Relaxed crystal structures

BaZnCl4 (Pnna), relaxed in r2SCAN:
{"group": "Pnna", "cell": {"a": 7.266, "b": 9.92, "c": 9.592}, "sites": [["Ba", "4d", 0.6803, 0.25, 0.25], ["Zn", "4c", 0.25, 0, 0.1762], ["Cl", "8e", 0.3358, 0.1838, 0.0516], ["Cl", "8e", -0.004, 0.0375, 0.31]]}

BaZnSiO4 (P63), relaxed in r2SCAN:
{"group": "P6_3", "cell": {"a": 5.219, "c": 8.882}, "sites": [["Ba", "2a", 0, 0, 0.25], ["Zn", "2b", "1/3", "2/3", 0.048], ["Si", "2b", "1/3", "2/3", 0.4503], ["O", "2b", "1/3", "2/3", 0.2676], ["O", "6c", 0.6817, 0.6381, 0.0067]]}

BaCdZnF6 (Cmcm), relaxed in r2SCAN:
{"group": "Cmcm", "cell": {"a": 3.947, "b": 32.109, "c": 3.966}, "sites": [["Ba", "4c", 0, 0.3836, 0.25], ["Cd", "4c", 0, 0.2093, 0.25], ["Zn", "4c", 0, 0.0371, 0.25], ["F", "4c", 0, 0.9715, 0.25], ["F", "4c", 0, 0.5451, 0.25], ["F", "4c", 0, 0.0995, 0.25], ["F", "4c", 0, 0.832, 0.25], ["F", "4c", 0, 0.6686, 0.25], ["F", "4c", 0, 0.7503, 0.25]]}

BaCdZnF6 (Cmc21), relaxed in r2SCAN:
{"group": "Cmc2_1", "cell": {"a": 4.133, "b": 22.06, "c": 5.663}, "sites": [["Ba", "4a", 0.5, 0.106, 0.778], ["Cd", "4a", 0, 0.2143, 0.2821], ["Zn", "4a", 0, 0.0565, 0.2417], ["F", "4a", 0, 0.022, 0.9038], ["F", "4a", 0.5, 0.0547, 0.24], ["F", "4a", 0, 0.1329, 0.0443], ["F", "4a", 0, 0.117, 0.502], ["F", "4a", 0.5, 0.2112, 0.0429], ["F", "4a", 0.5, 0.2065, 0.5201]]}

BaZnBr4 (I41/a), relaxed in r2SCAN:
{"group": "I4_1/a", "origin": 2, "cell": {"a": 7.044, "c": 15.929}, "sites": [["Ba", "4b", 0, 0.25, 0.625], ["Zn", "4a", 0, 0.25, 0.125], ["Br", "16f", 0.1485, -0.0008, 0.2061]]}
